Relaxed structures: amorphous SiO2/HfO2 with an oxide layer of 75% Ho and 25% B

Each slab has the added oxide between SiO2 below and HfO2 above. Learned potentials melted, quenched and relaxed it. DFT then relaxed only its middle, for up to 12 steps.

A slab (B2Hf24Ho6O108Si24), relaxed in r2SCAN:
164
Lattice="10.5 0 0 0 10.5 0 0 0 29" pbc="T T F"
O 6.786 10.088 5.252
O 4.285 0.281 5.445
O 1.712 0.873 5.38
O 9.535 0.22 5.457
O 4.627 8.132 5.511
O 7.779 2.079 5.811
O 3.583 2.873 5.804
O 4.343 5.45 5.759
O 2.183 6.984 5.827
Si 5.308 9.598 5.863
Si 8.001 0.454 5.99
Si 3.167 1.306 6.013
O 9.868 6.897 6.136
Si 0.483 0.132 6.192
Si 3.774 6.914 6.223
O 8.024 4.979 6.403
O 0.832 9.074 6.465
Si 4.42 4.039 6.587
Si 0.841 7.464 6.614
Si 7.532 3.424 6.735
O 5.934 3.531 6.793
Si 8.569 6.41 7.026
O 7.524 7.674 7.267
O 5.565 9.463 7.46
O 7.997 10.326 7.519
O 0.487 0.898 7.639
O 3.092 1.121 7.618
O 3.866 6.94 7.867
Si 7.041 9.083 8.021
O 8.294 2.97 8.086
O 3.903 4.361 8.101
O 1.005 6.893 8.138
O 9.058 6.115 8.536
Si 1.804 0.98 8.583
Si 3.947 5.738 8.974
Si 0.072 6.035 9.131
O 0.562 4.512 9.221
O 2.04 10.058 9.309
O 1.693 2.212 9.601
O 5.441 5.806 9.594
O 6.886 8.834 9.596
Si 8.191 2.545 9.683
O 2.82 5.965 10.092
O 7.779 1.017 10.157
Si 0.639 3.251 10.224
O 9.677 2.611 10.296
O 7.178 3.488 10.508
O 4.477 9.761 10.476
O 0.338 6.686 10.635
Si 2.86 9.774 10.664
Si 5.828 8.964 10.839
Si 6.125 6.117 11.042
O 7.697 6.317 11.087
Si 1.963 6.753 11.239
O 2.298 8.363 11.24
O 5.423 7.551 11.477
Si 8.072 0.233 11.551
O 9.399 9.814 11.58
O 2.459 0.435 11.699
O 1.044 3.652 11.731
Si 6.315 3.459 11.914
O 6.758 9.777 11.907
O 5.326 2.214 11.956
O 5.641 4.923 12.034
Ho 9.066 7.67 11.976
O 2.172 6.079 12.634
O 8.138 1.082 12.938
Ho 0.888 9.923 13.078
Ho 3.906 1.26 13.193
O 0.278 7.935 13.2
Si 1.119 3.278 13.3
O 7.281 3.266 13.25
O 0.417 1.785 13.5
B 7.346 1.969 13.677
O 2.674 2.988 13.745
O 7.975 7.812 13.889
O 2.887 9.985 13.993
O 0.421 4.275 14.368
Ho 1.313 6.555 14.532
O 6.675 1.406 14.718
O 9.924 10.4 14.86
Ho 7.72 9.901 15.029
Si 10.396 1.437 15.063
Si 8.298 6.992 15.257
O 9.784 6.341 15.358
O 9.184 2.395 15.477
O 7.515 5.546 15.54
O 4.103 1.271 15.582
O 2.806 5.214 15.666
Hf 3.126 3.158 15.817
Hf 3.529 9.687 15.838
Hf 9.217 4.364 15.922
O 2.028 8.232 15.855
O 1.207 1.665 15.984
O 5.483 9.253 15.987
O 5.049 3.579 16.108
O 8.075 8.193 16.321
O 4.762 6.366 16.397
B 3.439 6.089 16.537
Hf 6.005 1.771 16.857
Hf 6.075 5.046 17.179
O 7.304 0.088 17.299
O 7.343 3.311 17.352
O 2.699 10.173 17.549
O 2.708 6.575 17.596
O 2.479 3.067 17.65
Hf 6.458 8.556 17.735
O 9.564 4.618 17.767
Hf 1.416 8.369 17.92
O 7.121 6.609 17.95
Hf 1.407 1.219 18.109
O 0.246 10.011 18.166
O 4.975 2.014 18.422
O 10.312 7.298 18.357
O 10.11 1.935 18.73
O 4.909 4.918 18.796
O 4.952 8.108 18.797
Ho 8.869 10.48 19.126
Hf 8.644 3.216 19.17
Hf 8.71 6.697 19.223
Hf 3.635 3.266 19.345
Hf 3.716 6.652 19.383
O 7.799 8.539 19.491
O 7.622 1.627 19.74
O 2.3 8.143 19.676
O 2.368 1.663 19.771
O 2.546 4.954 19.833
O 7.838 4.951 19.815
O 3.651 3.244 21.407
O 8.902 3.24 21.403
O 3.652 6.742 21.405
O 8.901 6.738 21.403
O 3.651 10.241 21.406
O 8.901 10.238 21.404
O 1.123 3.24 21.602
O 6.374 3.239 21.6
O 1.124 6.741 21.6
O 6.372 6.739 21.599
O 1.123 10.241 21.601
O 6.372 10.239 21.599
Hf 2.236 1.491 21.89
Hf 7.486 1.489 21.886
Hf 2.236 4.992 21.89
Hf 7.487 4.989 21.886
Hf 2.237 8.491 21.888
Hf 7.486 8.49 21.886
Hf 4.901 3.239 22.991
Hf 10.149 3.239 22.989
Hf 4.9 6.739 22.989
Hf 10.149 6.739 22.989
Hf 4.9 10.238 22.99
Hf 10.15 10.238 22.99
O 0.794 1.489 23.413
O 3.602 1.492 23.364
O 6.045 1.489 23.412
O 8.852 1.492 23.361
O 0.793 4.989 23.411
O 3.602 4.996 23.365
O 6.045 4.988 23.411
O 8.852 4.991 23.362
O 0.794 8.49 23.413
O 3.603 8.492 23.364
O 6.045 8.489 23.409
O 8.852 8.49 23.361

A slab (B2Hf24Ho6O108Si24), relaxed in r2SCAN:
164
Lattice="10.5 0 0 0 10.5 0 0 0 29" pbc="T T F"
O 10.209 9.089 5.307
O 7.659 10.104 5.297
O 9.969 1.146 5.394
O 5.818 1.536 5.411
O 5.078 9.391 5.372
O 4.571 6.675 5.488
O 2.568 8.235 5.507
O 1.618 2.688 5.657
Si 9.177 10.267 5.827
Si 6.171 0 5.873
O 4.926 4.071 5.858
O 2.42 5.132 5.898
O 7.561 3.459 6.046
Si 4.148 8.184 5.961
Si 1.2 8.951 6.021
O 1.77 10.483 6.033
Si 0.911 1.338 6.163
Si 6.017 2.934 6.251
Si 4.015 5.354 6.276
Si 1.333 4.062 6.492
O 10.188 4.301 6.498
Si 8.727 3.839 7.136
O 0.701 8.116 7.325
O 6.209 0.022 7.503
O 9.097 10.41 7.467
O 4.386 8.223 7.584
O 0.667 1.459 7.763
O 5.759 2.565 7.822
O 4.184 5.686 7.885
O 1.819 3.884 8.013
O 8.077 5.046 7.997
O 8.884 2.545 8.109
Si 9.695 1.157 8.353
Si 5.887 1.155 8.613
Si 4.749 7.035 8.644
O 1.733 6.348 8.889
O 6.361 6.863 8.854
Si 0.97 7.788 8.86
O 4.262 0.874 8.972
Si 1.921 4.801 9.339
Si 7.191 5.539 9.297
O 1.996 8.836 9.573
O 10.149 7.627 9.75
O 9.792 1.061 9.96
O 6.266 4.465 10.064
O 4.1 7.277 10.085
O 6.292 0.862 10.183
O 0.592 4.493 10.244
O 3.159 4.403 10.274
O 8.134 6.151 10.44
Si 4.652 0.522 10.489
Si 3.084 8.389 10.722
Si 9.262 7.114 10.996
O 4.08 9.655 11.044
Si 10.389 1.552 11.392
O 1.522 1.652 11.373
Ho 4.774 3.981 11.424
O 4.13 1.681 11.53
O 8.739 8.475 11.69
Si 0.131 4.541 11.769
O 9.906 3.058 11.948
O 2.377 7.834 12.018
O 9.94 6.009 12.057
O 10.061 0.322 12.365
Si 2.733 1.571 12.43
Si 8.963 9.688 12.769
O 1.314 4.707 12.926
O 7.65 0.082 13.01
B 2.624 4.286 13.082
O 3.621 5.188 13.102
O 2.916 2.963 13.234
O 2.631 0.353 13.418
O 5.915 1.921 13.865
Ho 2.173 6.931 13.902
O 5.435 9.654 13.938
Si 6.442 0.4 14.039
O 9.452 8.92 14.065
B 2.651 10.147 14.607
O 1.805 9.053 14.686
O 0.371 6.711 15.069
O 6.154 6.597 15.538
O 6.851 0.385 15.701
Ho 8.979 5.727 15.674
O 3.625 7.045 15.676
Hf -0.001 8.71 15.683
O 3.422 10.495 15.657
Ho 5.397 8.82 15.847
Ho 5.963 2.681 15.878
O 4.369 4.34 15.957
Si 4.788 5.921 16.04
O 7.802 3.88 16.143
O 9.694 10.422 16.355
O 8.894 7.671 16.524
Hf 8.189 0.335 17.492
O 4.387 2.146 17.539
O 9.846 5.081 17.518
O 1.422 8.787 17.629
O 4.656 6.032 17.697
O 6.776 9.094 17.75
Ho 2.929 0.41 17.75
O 6.939 2.092 17.819
O 1.768 2.362 17.77
O 2.043 5.575 17.844
O 4.181 9.015 17.753
Hf 3.17 3.825 17.915
Hf 8.316 3.75 18.187
O 7.338 5.722 18.17
Hf 3.033 7.369 18.17
O 9.387 1.874 18.259
Hf 8.182 7.613 18.369
O 9.123 9.508 18.803
Hf 0.464 5.489 19.24
Hf 5.599 2.037 19.363
Hf 0.5 2.259 19.367
O 4.503 3.955 19.38
Hf 5.734 5.676 19.431
O 9.801 7.164 19.441
Hf 0.421 8.98 19.405
Hf 5.482 9.22 19.425
O 4.318 0.418 19.509
O 1.367 0.34 19.672
O 9.767 3.913 19.708
O 4.392 7.379 19.706
O 6.867 0.37 19.829
O 6.968 3.806 19.833
O 1.821 3.872 19.804
O 1.762 7.366 19.821
O 6.878 7.5 19.93
O 0.536 2.119 21.506
O 5.787 2.121 21.51
O 0.541 5.622 21.509
O 5.79 5.62 21.509
O 0.539 9.124 21.509
O 5.79 9.123 21.511
O 3.064 2.121 21.708
O 8.315 2.12 21.706
O 3.068 5.619 21.707
O 8.318 5.62 21.704
O 3.067 9.121 21.707
O 8.316 9.121 21.713
Hf 1.954 0.369 21.992
Hf 7.204 0.37 21.996
Hf 1.954 3.87 21.993
Hf 7.203 3.87 21.993
Hf 1.956 7.37 21.993
Hf 7.205 7.37 21.995
Hf 4.539 2.12 23.098
Hf 9.791 2.119 23.094
Hf 4.542 5.619 23.096
Hf 9.79 5.619 23.094
Hf 4.541 9.12 23.096
Hf 9.794 9.119 23.097
O 0.589 0.371 23.466
O 3.396 0.371 23.519
O 5.837 0.372 23.468
O 8.648 0.372 23.521
O 0.586 3.87 23.464
O 3.395 3.871 23.522
O 5.837 3.869 23.466
O 8.646 3.87 23.517
O 0.588 7.372 23.465
O 3.397 7.371 23.518
O 5.838 7.368 23.467
O 8.647 7.367 23.521

A slab (B2Hf24Ho6O108Si24), relaxed in r2SCAN:
164
Lattice="10.5 0 0 0 10.5 0 0 0 30" pbc="T T F"
O 7.376 3.233 5.424
O 6.539 0.26 5.832
Si 7.037 1.801 6.209
O 9.09 5.178 6.324
O 6.461 5.6 6.378
Si 7.638 4.477 6.465
O 8.537 1.467 6.737
O 4.227 7.091 6.838
O 10.352 9.984 6.793
O 5.668 2.308 6.949
O 6.605 8.215 6.896
O 0.634 2.072 7.017
Si 6.073 9.755 7.048
O 10.481 7.232 7.052
Si 5.798 6.813 7.207
O 4.453 9.65 7.185
Si 9.944 0.983 7.323
O 2.06 8.692 7.319
O 3.15 3.108 7.414
O 0.946 4.693 7.426
Si 10.15 5.696 7.449
Si 0.469 8.68 7.569
Si 3.575 8.362 7.655
Si 1.544 3.213 7.755
O 7.687 3.846 7.963
Si 4.573 2.698 8.075
O 6.627 10.364 8.464
O 5.784 6.479 8.814
O 9.738 0.863 8.924
O 9.519 5.755 8.943
O 4.537 1.378 9.03
O 5.279 3.87 8.989
O 3.736 7.984 9.244
O 0.088 8.867 9.151
O 1.504 2.949 9.342
Si 6.876 3.673 9.347
Si 5.978 0.838 9.596
O 6.96 2.12 9.86
Si 4.663 6.832 9.923
Si 10.495 10.292 9.941
O 1.532 0.379 10.096
O 7.482 4.751 10.368
Si 1.776 1.91 10.508
O 3.707 5.631 10.525
Si 8.858 5.681 10.46
O 5.734 0.006 10.936
O 3.183 2.103 11.233
O 8.651 7.079 11.18
O 5.446 7.395 11.229
O 9.841 4.705 11.348
O 9.949 10.152 11.444
O 0.612 2.349 11.577
Si 3.296 5.207 12.041
Si 0.339 3.861 12.229
O 1.754 4.752 12.263
Si 5.461 10.419 12.542
Ho 8.578 8.81 12.561
O 4.206 4.004 12.661
Si 4.828 7.698 12.677
Si 3.689 2.416 12.752
O 4.299 9.225 12.776
O 3.491 6.679 12.862
O 4.893 1.366 13.032
O 6.772 9.809 13.196
Ho 0.367 0.944 13.496
O 10.415 3.332 13.69
O 2.474 2.304 13.779
O 5.875 7.276 13.827
O 9.168 0.041 14.107
O 9.182 7.846 14.365
O 1.618 9.765 14.6
O 0.575 6.018 14.798
Ho 2.22 7.362 14.756
O 8.53 5.336 15.129
Ho 1.491 3.861 15.2
Si 9.579 6.558 15.214
O 3.155 5.362 15.384
Si 5.76 7.416 15.446
O 6.22 0.803 15.481
B 1.798 0.121 15.643
O 6.308 3.25 15.598
O 4.21 7.965 15.724
Ho 7.932 10.158 15.769
O 0.922 1.196 15.862
B 5.968 1.954 16.044
O 5.863 5.95 16.122
Hf 8.293 3.811 16.318
Hf 4.572 4.354 16.349
O 6.808 8.289 16.265
O 3.123 2.947 16.452
O 2.871 10.485 16.523
O 10.322 3.691 16.648
O 8.612 1.789 16.78
O 9.683 7.001 16.815
O 1.692 7.815 16.903
O 5.323 2.047 17.286
Hf 3.469 8.718 17.46
Hf 10.401 1.993 17.734
Si 0.416 7.251 17.849
Hf 3.061 1.631 17.962
O 7.823 4.603 18.072
O 4.751 4.856 18.252
Ho 6.532 6.481 18.272
O 7.632 10.383 18.344
O 1.229 0.539 18.52
O 4.379 10.357 18.513
O 1.676 3.01 18.59
O 0.906 5.889 18.557
O 4.928 7.876 18.677
Hf 6.11 1.085 18.917
O 10.417 8.408 18.896
O 2.601 8.414 19.327
O 9.746 2.929 19.417
O 4.202 2.207 19.538
O 7.788 7.532 19.579
Hf 0.986 4.415 19.856
O 6.74 2.6 19.972
Hf 8.161 4.048 20.049
Hf 8.158 9.314 19.979
Hf 1.094 9.689 19.986
Hf 4.651 4.046 20.09
Hf 4.353 9.132 20.185
O 2.868 4.923 20.549
O 6.344 5.201 20.484
O 6.234 10.19 20.523
O 9.756 5.201 20.637
O 9.791 10.38 20.606
O 2.885 10.459 20.686
O 1.078 3.953 22.232
O 4.572 3.953 22.231
O 8.075 3.958 22.226
O 1.072 9.204 22.229
O 4.581 9.205 22.227
O 8.071 9.206 22.229
O 1.074 1.229 22.429
O 4.577 1.229 22.422
O 8.075 1.234 22.413
O 1.077 6.479 22.424
O 4.575 6.481 22.42
O 8.074 6.481 22.422
Hf 2.824 0.116 22.712
Hf 6.327 0.113 22.711
Hf 9.822 0.116 22.713
Hf 2.826 5.364 22.716
Hf 6.324 5.365 22.712
Hf 9.825 5.367 22.712
Hf 1.075 2.702 23.816
Hf 4.577 2.698 23.814
Hf 8.075 2.7 23.808
Hf 1.075 7.95 23.812
Hf 4.576 7.95 23.812
Hf 8.074 7.951 23.813
O 6.329 1.549 24.236
O 2.827 1.551 24.239
O 9.82 1.552 24.239
O 2.824 3.992 24.19
O 6.323 3.991 24.182
O 9.823 3.994 24.183
O 2.827 6.802 24.24
O 6.324 6.8 24.239
O 9.825 6.802 24.238
O 2.825 9.243 24.181
O 6.324 9.242 24.187
O 9.82 9.243 24.184

A slab (B2Hf24Ho6O108Si24), relaxed in r2SCAN:
164
Lattice="10.5 0 0 0 10.5 0 0 0 29" pbc="T T F"
O 6.931 1.698 5.175
O 6.355 4.455 5.405
O 7.755 9.486 5.399
O 8.863 3.273 5.524
O 6.727 7.056 5.674
Si 7.271 3.165 5.819
O 9.401 7.14 5.762
Si 6.895 0.259 5.977
O 0.881 2.665 6.012
O 5.298 10.439 5.979
O 4.234 6.1 6.089
Si 8.002 7.991 6.061
Si 5.842 5.8 6.22
O 1.516 6.285 6.228
O 3.029 1.208 6.597
O 3.01 3.944 6.619
Si 10.006 3.238 6.661
Si 2.876 5.554 6.813
Si 10.464 6.344 6.768
Si 2.219 2.569 6.931
O 10.113 4.796 7.107
Si 4.367 0.51 7.182
O 7.133 3.147 7.432
O 7.339 0.576 7.535
O 8.03 8.326 7.646
O 6.109 5.636 7.807
O 9.803 2.257 7.98
O 5.075 1.674 8.085
O 4.183 9.731 8.145
O 10.271 7.116 8.192
Si 6.678 1.872 8.302
O 2.779 5.827 8.413
O 1.797 2.549 8.511
Si 8.895 7.682 8.851
Si 0.409 2.006 9.139
O 0.338 0.398 9.334
Si 6.332 6.008 9.364
O 5.022 7.001 9.426
O 7.844 6.648 9.544
Si 3.446 6.624 9.656
O 2.756 8.131 9.718
Si 3.753 9.41 9.697
O 7.274 2.221 9.758
O 9.209 8.831 9.899
O 3.128 0.236 10.432
Si 9.97 10.111 10.434
O 6.487 0.027 10.491
O 0.198 2.695 10.599
O 6.136 4.999 10.596
O 4.855 8.971 10.842
Si 7.464 1.209 10.99
O 3.327 5.748 10.985
B 6.11 9.365 11.069
O 8.951 0.631 11.165
O 0.508 9.57 11.51
O 7.019 8.72 11.867
Si 3.112 0.611 12.013
O 2.227 1.963 12.128
Si 0.859 2.858 12.073
O 1.02 4.463 12.263
Ho 4.86 5.24 12.279
O 1.467 7.151 12.252
O 6.974 1.874 12.377
Si 1.344 8.736 12.544
O 4.531 1.013 12.676
B 6.824 7.694 12.747
O 2.654 9.712 12.832
O 5.553 7.209 13.005
Si 1.56 5.737 13.082
O 0.022 2.324 13.346
Si 5.777 1.693 13.457
O 7.807 7.295 13.586
O 3.022 5.426 13.698
O 5.37 3.284 13.875
O 0.573 8.739 13.968
O 0.736 5.965 14.532
O 6.199 0.851 14.738
Si 0.16 1.647 14.829
Ho 9.512 7.382 14.867
O 9.473 0.564 14.971
O 1.568 0.805 15.034
O 5.127 5.586 15.222
Ho 5.61 7.629 15.18
Si 5.325 3.988 15.386
Hf 1.742 9.429 15.539
O 3.423 8.16 15.71
Ho 2.628 5.659 15.849
Ho 7.779 0.205 16.031
O 0.106 2.791 15.978
O 7.465 8.464 16.027
O 3.915 3.639 16.137
O 6.63 3.644 16.24
O 0.185 8.426 16.273
O 1.872 4.374 17.633
O 8.572 1.593 17.686
O 5.56 7.041 17.728
O 1.88 9.663 17.662
O 5.662 9.717 17.724
O 1.934 6.969 17.801
O 1.945 1.813 17.9
Hf 0.224 3.126 17.947
O 8.977 4.198 17.907
O 8.99 7.014 17.929
O 8.937 9.58 17.927
O 5.39 2.039 17.99
Ho 3.75 8.441 18.036
Hf 3.55 2.983 18.056
Hf 7.252 3.086 18.065
Hf 7.25 8.384 18.178
Hf 0.158 8.382 18.263
O 3.886 4.663 19.134
O 6.979 4.651 19.329
Hf 1.943 0.48 19.408
Hf 5.474 0.517 19.388
Hf 8.915 0.495 19.431
Hf 8.972 5.642 19.373
Hf 1.949 5.722 19.359
Hf 5.44 5.946 19.45
O 0.265 4.601 19.556
O 3.71 9.963 19.56
O 0.069 1.899 19.705
O 7.18 9.847 19.701
O 0.23 9.856 19.68
O 3.617 1.949 19.881
O 7.226 1.909 19.867
O 0.243 7.083 19.865
O 3.698 7.118 19.863
O 7.189 7.138 19.864
O 1.936 0.746 21.523
O 5.439 0.746 21.522
O 8.934 0.74 21.52
O 1.931 5.995 21.521
O 5.437 5.997 21.518
O 8.94 5.99 21.518
O 1.937 3.271 21.711
O 5.436 3.272 21.709
O 8.936 3.266 21.715
O 1.937 8.521 21.712
O 5.436 8.523 21.71
O 8.938 8.517 21.711
Hf 0.187 2.152 22.003
Hf 3.686 2.155 22.004
Hf 7.185 2.153 22.005
Hf 0.186 7.401 22.005
Hf 3.685 7.407 22.001
Hf 7.185 7.404 21.999
Hf 1.936 4.739 23.102
Hf 5.436 4.74 23.1
Hf 8.936 4.738 23.103
Hf 1.937 9.988 23.104
Hf 5.437 9.989 23.103
Hf 8.936 9.986 23.103
O 0.184 0.778 23.475
O 3.686 0.78 23.474
O 7.187 0.78 23.479
O 0.188 3.587 23.529
O 3.687 3.59 23.529
O 7.183 3.59 23.529
O 0.183 6.028 23.479
O 3.684 6.03 23.471
O 7.186 6.031 23.471
O 0.187 8.837 23.531
O 3.687 8.838 23.531
O 7.185 8.838 23.526

A slab (B2Hf24Ho6O108Si24), relaxed in r2SCAN:
164
Lattice="10.5 0 0 0 10.5 0 0 0 29" pbc="T T F"
O 0.493 5.216 5.105
O 2.573 7.153 5.292
O 10.473 7.84 5.547
O 10.097 2.412 5.708
Si 1.056 6.641 5.73
O 5.292 7.533 5.812
O 3.752 9.564 5.845
O 7.954 8.522 5.958
Si 0.107 3.94 6.097
Si 3.743 7.962 6.145
O 7.368 5.939 6.172
O 5.491 1.182 6.311
Si 6.806 7.455 6.428
O 10.063 10.273 6.435
Si 9.496 8.738 6.5
O 2.925 1.389 6.583
Si 4.159 0.345 6.737
O 8.011 1.134 6.845
Si 9.605 1.288 6.816
O 1.523 3.655 6.801
O 6.892 3.44 6.965
O 9.396 4.462 7.034
Si 6.64 1.864 7.242
Si 7.82 4.749 7.198
O 1.114 6.364 7.322
Si 2.595 2.684 7.474
O 3.295 7.754 7.709
O 3.906 3.559 7.793
O 6.683 7.696 8.04
O 9.544 8.254 8.061
O 10.08 1.79 8.31
O 5.128 5.672 8.261
O 4.412 10.347 8.273
Si 2.109 6.927 8.454
O 7.615 5.301 8.716
O 6.284 1.548 8.807
O 2.072 2.208 8.91
Si 4.027 4.717 8.914
Si 6.416 6.373 8.924
O 2.743 5.671 9.25
Si 5.55 0.272 9.465
Si 0.722 1.571 9.52
O 1.071 7.78 9.503
Si 10.016 8.4 9.57
O 6.718 9.698 9.876
O 9.49 9.954 9.987
O 1.344 0.216 10.242
O 4.226 3.863 10.258
O 6.017 6.778 10.415
O 8.789 7.824 10.559
O 0.298 2.525 10.746
Si 8.099 9.39 10.756
O 4.901 0.79 10.874
Si 3.695 4.128 11.749
O 7.01 4.772 11.718
Si 5.999 6.008 11.832
Si 1.767 10.391 11.795
Si 0.562 3.444 12.025
O 2.074 4.178 12.051
O 9.81 4.446 12.082
O 4.389 5.574 12.087
O 2.419 8.963 12.094
O 2.797 1.038 12.327
Si 4.38 1.316 12.326
O 7.863 9.844 12.259
O 4.384 2.952 12.625
Si 8.261 4.23 12.705
O 0.475 0.197 12.782
O 6.057 7.203 12.922
O 8.013 2.674 12.996
Ho 3.879 7.836 13.187
O 0.6 2.54 13.406
O 5.169 0.649 13.572
B 0.145 1.242 13.587
Ho 7.464 0.813 13.849
O 8.188 5.298 13.866
O 3.435 6.19 14.479
Ho 7.66 7.231 14.458
O 9.815 0.969 14.658
Ho 2.552 4.339 15.24
O 4.36 8.722 15.153
O 8.023 9.354 15.2
O 0.2 8.323 15.704
O 6.231 6.252 15.773
Ho 4.622 0.438 15.902
O 6.641 1.43 15.906
O 1.089 5.709 16.034
O 8.978 6.33 16.009
Hf 9.69 10.009 16.017
O 2.944 2.24 16.08
Hf 4.471 6.912 16.126
Si 10.447 6.831 16.291
O 3.5 5.249 16.939
Ho 7.541 5.166 17.332
O 0.451 0.401 17.522
O 8.698 3.25 17.486
O 3.287 0.101 17.739
O 8.487 10.387 17.669
Hf 2.03 1.706 17.82
Hf 7.21 1.878 17.826
O 6.013 3.549 17.813
O 5.284 7.706 17.844
O 5.852 0.073 17.893
O 1.057 3.623 17.923
O 0.13 6.912 17.928
Hf 1.795 5.53 18.212
O 7.885 7.139 18.206
Hf 7.132 8.92 18.394
O 2.558 7.493 18.512
O 3.486 2.161 19.21
Hf 9.877 3.434 19.243
B 2.238 8.565 19.336
Hf 9.911 0.142 19.354
Hf 4.512 0.277 19.396
Hf 4.833 3.733 19.434
O 8.665 5.057 19.371
O 8.69 1.738 19.479
O 3.387 5.248 19.495
Hf 9.444 6.899 19.542
Hf 4.468 7.076 19.539
O 8.766 8.922 19.718
O 0.764 1.759 19.796
O 5.96 1.877 19.826
O 0.986 8.942 19.758
O 0.644 5.418 19.907
O 5.873 5.51 19.859
O 3.388 9.028 19.934
O 5.939 8.924 19.966
O 4.832 0.149 21.538
O 10.083 0.146 21.534
O 10.084 3.647 21.53
O 4.832 3.653 21.541
O 4.832 7.149 21.541
O 10.081 7.146 21.531
O 2.112 0.145 21.738
O 7.362 0.145 21.725
O 2.113 3.644 21.735
O 7.362 3.645 21.726
O 2.112 7.147 21.736
O 7.359 7.143 21.733
Hf 0.999 1.895 22.02
Hf 6.247 1.895 22.016
Hf 1 5.395 22.016
Hf 6.245 5.393 22.024
Hf 0.998 8.895 22.019
Hf 6.247 8.895 22.018
Hf 3.586 0.145 23.126
Hf 8.833 0.143 23.116
Hf 3.585 3.645 23.127
Hf 8.835 3.643 23.115
Hf 3.585 7.146 23.128
Hf 8.836 7.142 23.117
O 4.882 1.899 23.492
O 7.689 1.893 23.539
O 10.13 1.898 23.49
O 2.439 5.396 23.547
O 4.882 5.396 23.502
O 7.69 5.391 23.545
O 10.131 5.393 23.488
O 4.884 8.898 23.497
O 7.69 8.896 23.54
O 10.131 8.892 23.491
O 2.44 1.896 23.552
O 2.441 8.896 23.551

A slab (B2Hf24Ho6O108Si24), relaxed in r2SCAN:
164
Lattice="10.5 0 0 0 10.5 0 0 0 29" pbc="T T F"
O 1.396 0.926 5.22
O 4.021 1.155 5.262
O 2.792 8.955 5.267
O 6.609 2.054 5.416
O 0.823 3.657 5.526
Si 2.76 0.124 5.681
O 9.337 1.757 5.668
O 4.261 6.503 5.717
O 4.731 3.863 5.791
Si 0.438 2.083 5.91
Si 5.057 2.26 5.948
O 1.676 6.366 6.115
Si 2.963 7.455 6.098
O 9.622 5.495 6.327
Si 7.914 2.068 6.421
Si 0.707 5.04 6.464
Si 5.08 5.308 6.516
O 6.716 5.609 6.528
O 8.079 3.522 7.125
Si 8.201 5.135 7.097
O 2.84 0.066 7.3
O 0.707 1.94 7.492
O 7.493 1.018 7.611
O 5.08 1.998 7.561
O 3.342 8.028 7.575
O 5.368 9.921 7.875
O 1.086 4.467 7.976
O 4.499 5.243 8.045
Si 3.788 9.513 8.068
Si 6.01 0.874 8.29
O 8.447 5.785 8.554
Si 0.792 3.009 8.695
O 9.783 3.088 9.291
Si 4.403 5.481 9.641
O 3.506 9.5 9.643
O 5.942 1.088 9.838
O 1.71 2.529 9.901
O 4.525 7.05 10.01
Si 8.733 5.908 10.199
O 3.068 4.822 10.336
O 5.602 4.662 10.422
Si 9.083 3.06 10.729
O 8.035 7.292 10.727
Si 3.814 8.338 10.742
O 8.259 4.462 10.825
O 8.176 1.772 10.968
O 10.184 6.012 11.023
Si 6.876 0.825 11.101
O 7.314 9.777 11.149
Si 1.257 2.078 11.409
O 2.478 7.912 11.475
O 1.102 0.547 11.577
O 10.319 2.873 11.817
Si 8.081 8.529 11.792
O 4.846 9.063 11.791
Si 2.835 4.413 11.895
Si 5.706 4.73 12.041
O 5.947 1.354 12.278
O 2.388 2.868 12.31
O 6.139 6.226 12.386
O 9.467 9.066 12.382
O 1.738 5.357 12.545
Si 0.208 5.872 12.585
Ho 1.327 9.232 12.609
O 4.226 4.539 12.698
O 6.662 3.74 12.86
O 7.465 8.008 13.341
Si 4.572 9.465 13.363
Si 6.345 2.292 13.534
O 0.277 7.226 13.498
O 3.138 10.132 13.58
O 9.97 4.896 13.667
Si 6.127 7.059 13.742
O 4.673 7.846 13.952
O 5.797 10.09 14.148
O 7.745 1.847 14.241
Ho 9.662 2.896 14.432
Hf 9.275 8.61 14.518
O 5.176 2.211 14.622
O 0.815 1.466 14.674
O 0.521 9.611 14.747
Ho 3.017 2.165 15.057
O 6.084 6.26 15.128
B 1.119 0.245 15.226
Ho 0.626 5.961 15.564
O 2.479 7.052 15.735
O 8.442 9.906 15.7
Ho 6.623 0.551 15.819
O 1.726 3.898 15.777
Hf 4.37 7.103 16.01
O 2.151 0.202 16.143
O 9.591 7.484 16.067
O 8.937 3.798 16.239
O 5.211 8.794 16.547
O 3.895 2.932 16.903
O 6.914 2.667 16.993
B 7.825 3.739 16.965
O 4.185 5.607 17.556
O 0.656 5.4 17.736
Ho 9.178 9.126 17.718
Hf 2.226 4.062 17.76
O 7.282 4.81 17.776
O 0.207 0.186 17.874
Hf 5.376 3.776 18.017
Hf 2.037 9.706 18.038
O 7.088 10.302 17.97
O 3.893 0.282 18.122
O 0.746 8.209 18.49
Hf 5.297 9.246 18.491
O 3.458 8.18 18.654
O 1.617 2.441 18.781
O 8.793 7.415 18.941
O 8.903 2.35 19.179
O 3.664 3.686 19.221
O 5.884 7.483 19.239
O 5.656 2.277 19.336
Hf 0.2 6.464 19.346
Hf 7.459 6.07 19.435
Hf 7.359 1.144 19.497
Hf 0.041 1.333 19.48
Hf 3.639 1.661 19.546
Hf 4 6.392 19.474
O 2.043 0.114 19.916
O 5.629 5.087 19.919
O 2.108 5.651 19.855
O 9.171 5.169 20.022
O 9.041 10.378 19.973
O 5.628 10.396 20.1
O 0.346 1.161 21.609
O 3.856 1.161 21.611
O 7.346 1.161 21.612
O 0.351 6.412 21.609
O 3.854 6.41 21.61
O 7.348 6.411 21.61
O 0.351 3.881 21.798
O 3.853 3.88 21.8
O 7.355 3.881 21.802
O 0.346 9.132 21.812
O 3.85 9.131 21.809
O 7.345 9.13 21.811
Hf 2.102 4.995 22.087
Hf 5.603 4.998 22.087
Hf 9.102 4.996 22.088
Hf 2.098 10.243 22.093
Hf 5.598 10.248 22.098
Hf 9.095 10.244 22.095
Hf 0.349 2.408 23.192
Hf 3.85 2.409 23.194
Hf 7.35 2.41 23.196
Hf 0.347 7.655 23.198
Hf 3.849 7.656 23.198
Hf 7.345 7.655 23.199
O 2.099 1.109 23.565
O 5.599 1.113 23.575
O 9.096 1.11 23.568
O 2.099 3.551 23.612
O 5.601 3.555 23.613
O 9.103 3.553 23.618
O 2.098 6.356 23.565
O 5.599 6.358 23.569
O 9.099 6.358 23.567
O 2.098 8.799 23.621
O 5.595 8.802 23.627
O 9.094 8.799 23.623
